Relaxed structures from a DFT study of the aqueous equilibrium C4H16N3³⁺ ⇌ C4H15N3²⁺ + H⁺; ligand, in any protonation state: diethylenetriamine

They can include metastable forms and fragments. Learned potentials proposed many of the starting structures.

A dissolved species (4 C, 16 H and 3 N atoms, charge +3, singlet), relaxed in B3LYP-D4 in a continuum of water:
23
pbc="F F F"
N -0.2 2.596 -1.895
C -1.027 1.35 -1.865
C -0.251 0.109 -1.471
N 0.008 0.003 0.002
C 0.688 -1.278 0.384
C 1.031 -1.369 1.858
N -0.14 -1.694 2.728
H 0.166 2.856 -0.968
H -0.761 3.393 -2.228
H -1.877 1.533 -1.193
H -1.412 1.204 -2.882
H 0.72 0.051 -1.981
H -0.846 -0.771 -1.747
H -0.89 0.097 0.501
H 1.622 -1.319 -0.191
H 0.038 -2.103 0.06
H 1.756 -2.181 1.991
H 1.477 -0.438 2.235
H 0.158 -1.805 3.708
H -0.593 -2.575 2.445
H -0.863 -0.959 2.719
H 0.606 2.504 -2.531
H 0.589 0.794 0.321

A dissolved species (4 C, 16 H and 3 N atoms, charge +3, singlet), relaxed in B3LYP-D4 in a continuum of water:
23
pbc="F F F"
N 0.369 -0.703 2.996
C -0.898 -0.899 2.228
C -0.682 -1.168 0.752
N -0.353 0.062 -0.038
C -0.263 -0.197 -1.513
C -0.055 1.057 -2.338
N 1.348 1.574 -2.304
H 0.894 0.133 2.7
H 0.168 -0.587 4
H -1.528 -0.015 2.395
H -1.4 -1.772 2.665
H -1.615 -1.567 0.334
H 0.121 -1.897 0.576
H 0.533 0.47 0.3
H -1.218 -0.649 -1.808
H 0.538 -0.933 -1.67
H -0.277 0.818 -3.385
H -0.716 1.873 -2.017
H 2.025 0.861 -2.613
H 1.449 2.383 -2.933
H 1.001 -1.513 2.905
H 1.637 1.889 -1.366
H -1.075 0.779 0.135

A dissolved species (4 C, 16 H and 3 N atoms, charge +3, singlet), relaxed in B3LYP-D4 in a continuum of water:
23
pbc="F F F"
N -0.986 1.739 -3.019
C -0.823 1.59 -1.548
C -0.041 0.321 -1.239
N 0.13 0.175 0.236
C 0.909 -1.048 0.621
C 1.157 -1.16 2.112
N -0.028 -1.648 2.881
H -0.078 1.808 -3.503
H -1.514 2.595 -3.242
H -0.298 2.482 -1.182
H -1.829 1.557 -1.107
H 0.963 0.351 -1.683
H -0.569 -0.573 -1.598
H -0.802 0.162 0.679
H 1.879 -0.971 0.113
H 0.372 -1.92 0.224
H 1.959 -1.891 2.273
H 1.465 -0.201 2.551
H -0.829 -1 2.838
H 0.209 -1.761 3.877
H -0.354 -2.564 2.539
H -1.499 0.947 -3.435
H 0.606 1.01 0.612

A dissolved species (4 C, 16 H and 3 N atoms, charge +3, singlet), relaxed in B3LYP-D4 in a continuum of water:
23
pbc="F F F"
N 0.417 -1.753 -2.323
C 1.333 -1.678 -1.144
C 1.086 -0.475 -0.253
N -0.125 -0.621 0.62
C -0.265 0.394 1.721
C -0.373 1.839 1.278
N -1.675 2.173 0.623
H 0.674 -2.547 -2.928
H 0.466 -0.902 -2.902
H 1.24 -2.624 -0.592
H 2.353 -1.605 -1.54
H 1.946 -0.364 0.419
H 0.976 0.444 -0.843
H -0.096 -1.547 1.075
H -1.143 0.092 2.309
H 0.628 0.293 2.351
H -0.302 2.463 2.178
H 0.427 2.14 0.591
H -1.732 3.183 0.428
H -1.804 1.689 -0.278
H -0.569 -1.89 -2.057
H -0.982 -0.637 0.046
H -2.479 1.933 1.221

A dissolved species with 12 outer waters (4 C, 40 H, 3 N and 12 O atoms, charge +3, singlet), relaxed in B3LYP-D4 in a continuum of water:
59
pbc="F F F"
N -0.442 1.955 -2.742
C 0.237 1.745 -1.444
C 0.77 0.321 -1.363
N 1.368 0.065 -0.028
C 1.839 -1.342 0.141
C 2.185 -1.68 1.579
N 0.978 -1.777 2.443
H 0.208 1.789 -3.544
H -0.814 2.928 -2.81
H 1.049 2.479 -1.355
H -0.492 1.931 -0.643
H 1.547 0.139 -2.117
H -0.039 -0.406 -1.508
H 0.683 0.31 0.707
H 2.731 -1.463 -0.488
H 1.052 -2.007 -0.237
H 2.683 -2.659 1.591
H 2.866 -0.94 2.02
H 0.532 -0.85 2.575
H 1.224 -2.15 3.388
H 0.258 -2.402 2.02
H -1.232 1.284 -2.854
H 2.175 0.726 0.132
O -2.65 0.14 1.652
H -2.744 -0.594 2.316
H -3.425 0.712 1.769
O -0.232 -1.231 -4.588
H -0.968 -0.941 -3.998
H 0.237 -1.916 -4.089
O 1.162 3.288 1.568
H 1.301 3.793 2.383
H 0.625 2.508 1.841
O -2.255 -0.229 -2.98
H -2.356 -0.679 -2.104
H -3.141 -0.203 -3.37
O -1.164 -3.206 1.224
H -1.574 -2.693 0.487
H -1.183 -4.136 0.953
O -0.173 0.953 2.379
H -1.117 0.773 2.134
H -0.179 1.109 3.336
O -2.486 -1.496 -0.547
H -2.602 -0.83 0.178
H -3.351 -1.93 -0.62
O -2.641 -2.044 3.258
H -2.079 -1.943 4.041
H -2.11 -2.587 2.629
O 3.318 1.963 0.541
H 3.666 2.429 -0.234
H 2.629 2.564 0.922
O 1.167 1.108 -4.93
H 2.101 0.984 -4.704
H 0.758 0.21 -4.847
O -1.425 4.619 -2.938
H -0.779 5.286 -2.653
H -2.208 4.792 -2.391
O 1.698 -2.843 4.961
H 1.729 -2.197 5.685
H 1.086 -3.528 5.274

A dissolved species with 12 outer waters (4 C, 40 H, 3 N and 12 O atoms, charge +3, singlet), relaxed in B3LYP-D4 in a continuum of water:
59
pbc="F F F"
N 0.737 0.84 -2.682
C 1.098 0.899 -1.246
C 1.785 -0.394 -0.823
N 1.958 -0.416 0.65
C 2.485 -1.71 1.173
C 2.436 -1.781 2.69
N 1.054 -1.943 3.216
H 1.561 0.876 -3.293
H 0.085 1.621 -2.93
H 1.74 1.774 -1.081
H 0.165 1.036 -0.685
H 2.774 -0.502 -1.292
H 1.168 -1.261 -1.097
H 1.026 -0.213 1.093
H 3.525 -1.808 0.837
H 1.894 -2.52 0.724
H 3.019 -2.652 3.016
H 2.876 -0.883 3.147
H 0.444 -1.144 2.961
H 1.067 -2.028 4.256
H 0.587 -2.795 2.82
H 0.198 -0.033 -2.887
H 2.603 0.359 0.94
O 1.23 -2.182 6.046
H 0.794 -2.972 6.404
H 0.822 -1.443 6.526
O -2.097 -0.694 -0.342
H -2.364 0.254 -0.46
H -1.711 -0.959 -1.207
O -2.702 -2.916 1.163
H -3.28 -2.665 1.899
H -2.56 -2.083 0.653
O -1.765 4.922 -4.314
H -2.232 5.564 -3.755
H -0.92 5.353 -4.522
O -1.487 2.447 -3.122
H -2.006 1.812 -3.664
H -1.587 3.33 -3.549
O -2.587 1.983 -0.613
H -1.97 2.332 0.064
H -2.187 2.223 -1.481
O -0.389 -4.083 2.082
H 0.042 -4.483 1.311
H -1.212 -3.662 1.726
O -2.828 0.346 -4.41
H -3.776 0.273 -4.218
H -2.763 0.28 -5.377
O -0.806 2.751 1.457
H -1.169 3.313 2.161
H 0.012 3.194 1.179
O -0.535 0.009 1.835
H -1.078 -0.324 1.081
H -0.625 0.988 1.798
O -1.134 -1.232 -2.912
H -1.018 -2.134 -3.245
H -1.789 -0.798 -3.509
O 3.773 1.602 1.395
H 3.345 2.385 1.777
H 4.278 1.946 0.641

A dissolved species with 12 outer waters (4 C, 40 H, 3 N and 12 O atoms, charge +3, singlet), relaxed in B3LYP-D4 in a continuum of water:
59
pbc="F F F"
N 0.248 1.067 -2.883
C 0.59 1.423 -1.484
C 1.694 0.512 -0.962
N 1.762 0.584 0.519
C 2.694 -0.414 1.12
C 2.524 -0.543 2.623
N 1.245 -1.2 3.006
H 1.027 1.238 -3.529
H -0.581 1.627 -3.201
H 0.88 2.482 -1.452
H -0.326 1.294 -0.894
H 2.678 0.782 -1.37
H 1.479 -0.532 -1.224
H 0.793 0.445 0.901
H 3.719 -0.092 0.896
H 2.517 -1.378 0.625
H 3.344 -1.162 3.01
H 2.567 0.436 3.121
H 0.422 -0.617 2.756
H 1.221 -1.379 4.035
H 1.104 -2.106 2.506
H -0.018 0.057 -2.939
H 2.046 1.549 0.816
O -0.565 -1.618 -2.564
H 0.106 -2.21 -2.131
H -0.996 -2.154 -3.246
O 1.233 -3.185 -1.274
H 2.119 -2.791 -1.282
H 0.996 -3.261 -0.317
O -1.597 2.867 1.092
H -2.044 3.427 1.747
H -0.865 3.407 0.755
O -2.196 -3.042 1.251
H -2.58 -2.796 2.106
H -2.308 -2.246 0.68
O 1.331 -1.632 5.811
H 0.768 -1.022 6.313
H 1.04 -2.515 6.091
O -3.155 1.631 -0.94
H -2.646 2.134 -0.27
H -2.818 1.945 -1.81
O 0.493 -3.424 1.377
H 0.657 -4.328 1.686
H -0.496 -3.321 1.37
O -0.789 0.26 1.641
H -1.086 1.194 1.566
H -1.266 -0.216 0.917
O -2.144 2.404 -3.433
H -2.672 1.994 -4.164
H -2.138 3.357 -3.614
O -3.606 1.22 -5.415
H -3.057 0.806 -6.1
H -4.162 0.498 -5.081
O -2.186 -0.878 -0.444
H -1.629 -1.127 -1.218
H -2.605 -0.01 -0.676
O 2.551 3.169 1.308
H 2.862 3.719 0.571
H 1.819 3.675 1.696
